Relaxed structures from a DFT study of the reaction O-WCl4* + AlMe3 → O-WMeCl3* + AlMe2Cl (ligand swap with a co-reactant; following O-H* + WCl5 → O-WCl4* + HCl; the grafted W is bonded to one O and one OH of the surface) on α-cristobalite SiO2(101) with 4.9 single silanols per nm²

They can include metastable forms and reference structures, such as a clean host or a free molecule. Learned potentials proposed many of the starting structures, and made any amorphous part.

A slab (CCl3H18O64Si32W, net moment 1 μB), relaxed in r2SCAN+rVV10 with the first 40 atoms held:
119
Lattice="12.8567 0 0 -2.0524 12.6918 0 0 0 27.5" pbc="T T F"
H 7.08 2.814 6
H 3.353 5.987 6
H -0.375 9.16 6
H 8.755 12.333 6
H 1.73 0.184 6.474
H 10.859 3.357 6.474
H 7.132 6.53 6.474
H 3.405 9.703 6.474
O 5.86 1.102 7.332
O 2.133 4.275 7.332
O 11.262 7.448 7.332
O 7.535 10.621 7.332
Si 6.589 2.542 7.355
Si 2.862 5.715 7.355
Si -0.866 8.888 7.355
Si 8.264 12.061 7.355
Si 2.254 0.294 7.843
O 9.266 0.518 7.774
Si 11.383 3.467 7.843
O 5.539 3.691 7.774
Si 7.656 6.64 7.843
O 1.812 6.864 7.774
Si 3.929 9.813 7.843
O 10.942 10.037 7.774
O 0 2.816 7.898
O 9.129 5.989 7.898
O 5.402 9.162 7.898
O 1.675 12.335 7.898
Si 5.232 0.017 8.345
O 2.383 1.84 8.29
Si 1.505 3.19 8.345
O 11.512 5.013 8.29
Si 10.634 6.363 8.345
O 7.785 8.186 8.29
Si 6.907 9.536 8.345
O 4.058 11.358 8.29
O 7.806 2.577 8.414
O 4.078 5.75 8.414
O 0.351 8.923 8.414
O 9.48 12.096 8.414
Si 9.105 1.72 8.848
Si 5.381 4.893 8.848
Si 10.773 11.238 8.847
O 10.409 2.673 8.863
O 6.679 5.851 8.862
Si 1.651 8.063 8.853
O 2.948 9.025 8.865
O -0.772 12.183 8.868
O 5.249 0.62 9.846
O 1.547 3.807 9.836
O 10.684 7.018 9.816
O 6.912 10.19 9.821
O 8.902 1.147 10.34
O 5.214 4.299 10.339
O 10.512 10.663 10.333
O 1.474 7.479 10.351
O 9.275 5.312 11.204
O 5.478 8.534 11.245
Si 4.635 0.421 11.322
O 0.131 2.13 11.271
Si 0.912 3.547 11.294
Si 10.033 6.74 11.26
Si 6.277 9.942 11.283
O 1.747 11.715 11.341
O -0.108 4.754 11.63
O 8.994 7.921 11.612
O 3.643 1.644 11.664
O 5.274 11.143 11.675
Si 9.443 1.345 11.852
Si 5.742 4.542 11.851
Si 1.972 7.659 11.882
O -0.347 10.152 11.942
Si 11.035 10.821 11.851
O 10.904 0.683 12.011
O 7.207 3.91 12.085
O 3.448 7.065 12.111
O 9.603 2.908 12.232
O 5.865 6.112 12.184
Si 8.755 4.276 12.343
O 2.06 9.239 12.254
Si 1.16 10.563 12.285
O -1.642 12.368 12.278
O 5.795 0.4 12.441
Si 12.433 1.064 12.363
O 2.073 3.574 12.42
O 11.198 6.758 12.382
Si 4.994 7.461 12.364
O 7.465 9.928 12.376
O 8.398 0.616 12.834
Si 3.435 2.79 12.796
O 4.697 3.8 12.833
Si -0.347 5.89 12.76
O 0.927 6.886 12.843
Si 8.757 9.042 12.758
O 10.044 10.024 12.844
Si 5.101 12.28 12.824
O -0.254 1.754 13.822
O 8.962 4.968 13.805
O 5.181 8.078 13.848
O 1.195 11.153 13.837
H 9.857 4.911 14.169
O -0.71 5.193 14.185
H 6.082 8.188 14.178
O 8.402 8.325 14.172
O 3.228 2.145 14.27
H 8.729 7.43 14.313
O 5.008 11.685 14.316
H -0.265 4.368 14.405
H 0.224 1.249 14.493
H 4.487 10.898 14.521
H 4.016 2.027 14.804
W 0.995 10.875 15.619
Cl 2.929 9.579 15.713
Cl -0.96 12.147 15.758
H 2.985 12.511 16.244
C 2.009 12.338 16.707
H 3.492 0.567 16.827
Cl -0.025 9.312 16.892
H 2.201 11.891 17.69

A slab (CCl3H18O64Si32W, net moment 1 μB), relaxed in r2SCAN+rVV10 with the first 40 atoms held:
119
Lattice="12.8567 0 0 -2.0524 12.6918 0 0 0 27.5" pbc="T T F"
H 7.08 2.814 6
H 3.353 5.987 6
H -0.375 9.16 6
H 8.755 12.333 6
H 1.73 0.184 6.474
H 10.859 3.357 6.474
H 7.132 6.53 6.474
H 3.405 9.703 6.474
O 5.86 1.102 7.332
O 2.133 4.275 7.332
O 11.262 7.448 7.332
O 7.535 10.621 7.332
Si 6.589 2.542 7.355
Si 2.862 5.715 7.355
Si -0.866 8.888 7.355
Si 8.264 12.061 7.355
Si 2.254 0.295 7.843
O 9.267 0.518 7.773
Si 11.383 3.467 7.843
O 5.539 3.691 7.773
Si 7.656 6.64 7.843
O 1.812 6.864 7.773
Si 3.929 9.813 7.843
O 10.941 10.037 7.773
O 0 2.816 7.898
O 9.129 5.989 7.898
O 5.402 9.162 7.898
O 1.675 12.335 7.898
Si 5.232 0.017 8.345
O 2.383 1.84 8.29
Si 1.505 3.19 8.345
O 11.512 5.013 8.29
Si 10.634 6.363 8.345
O 7.785 8.186 8.29
Si 6.907 9.536 8.345
O 4.058 11.358 8.29
O 7.806 2.577 8.414
O 4.078 5.75 8.414
O 0.351 8.923 8.414
O 9.481 12.096 8.414
Si 9.106 1.72 8.845
Si 5.379 4.891 8.848
Si 1.649 8.063 8.849
Si 10.773 11.239 8.842
O 10.408 2.675 8.861
O 6.678 5.849 8.863
O 2.949 9.024 8.868
O -0.769 12.182 8.868
O 5.27 0.618 9.847
O 1.569 3.822 9.828
O 10.668 7.012 9.822
O 6.908 10.166 9.833
O 8.919 1.126 10.329
O 5.198 4.292 10.335
O 1.456 7.476 10.344
O 10.509 10.671 10.328
O 0.204 2.097 11.233
Si 4.696 0.393 11.334
Si 0.96 3.526 11.29
O 9.302 5.315 11.256
Si 10.06 6.74 11.292
O 5.524 8.516 11.324
Si 6.331 9.921 11.322
O 1.856 11.66 11.352
O 3.666 1.578 11.691
O -0.08 4.703 11.655
O 9.04 7.923 11.683
O 5.325 11.115 11.735
Si 9.505 1.332 11.824
Si 5.771 4.492 11.837
O -0.284 10.135 11.828
Si 11.098 10.817 11.82
Si 1.995 7.612 11.861
O 10.969 0.665 11.955
O 7.234 3.839 11.998
O 3.474 7.004 12.026
O 9.66 2.896 12.188
O 5.9 6.059 12.197
Si 12.492 1.045 12.328
Si 8.764 4.233 12.34
O 2.104 9.184 12.281
Si 1.208 10.511 12.251
O -1.562 12.359 12.266
O 5.864 0.396 12.443
O 2.131 3.545 12.405
O 11.262 6.742 12.375
Si 5.01 7.389 12.368
O 7.542 9.923 12.385
O 8.484 0.603 12.827
Si 3.476 2.744 12.805
O 4.747 3.741 12.838
Si -0.309 5.851 12.773
O 0.98 6.836 12.846
Si 8.846 9.071 12.817
Si 5.174 12.291 12.848
O 10.148 10.034 12.852
O -0.225 1.754 13.783
O 8.837 4.833 13.84
O 1.136 11.076 13.816
O 5.235 7.877 13.899
H 9.703 5.032 14.213
O -0.642 5.173 14.211
O 3.262 2.086 14.273
H 4.61 8.483 14.311
O 8.691 8.463 14.302
H -0.334 4.272 14.352
O 5.114 11.755 14.362
H 0.283 1.286 14.458
H 7.854 8.04 14.518
H 4.42 11.176 14.698
H 3.966 2.182 14.917
W 1.088 11.075 15.613
Cl 3.046 9.744 15.742
Cl -0.919 12.209 15.804
H 0.572 8.469 16.106
H -0.971 9.41 16.15
C 0.095 9.41 16.379
Cl 2.031 12.484 17.12
H 0.211 9.546 17.466
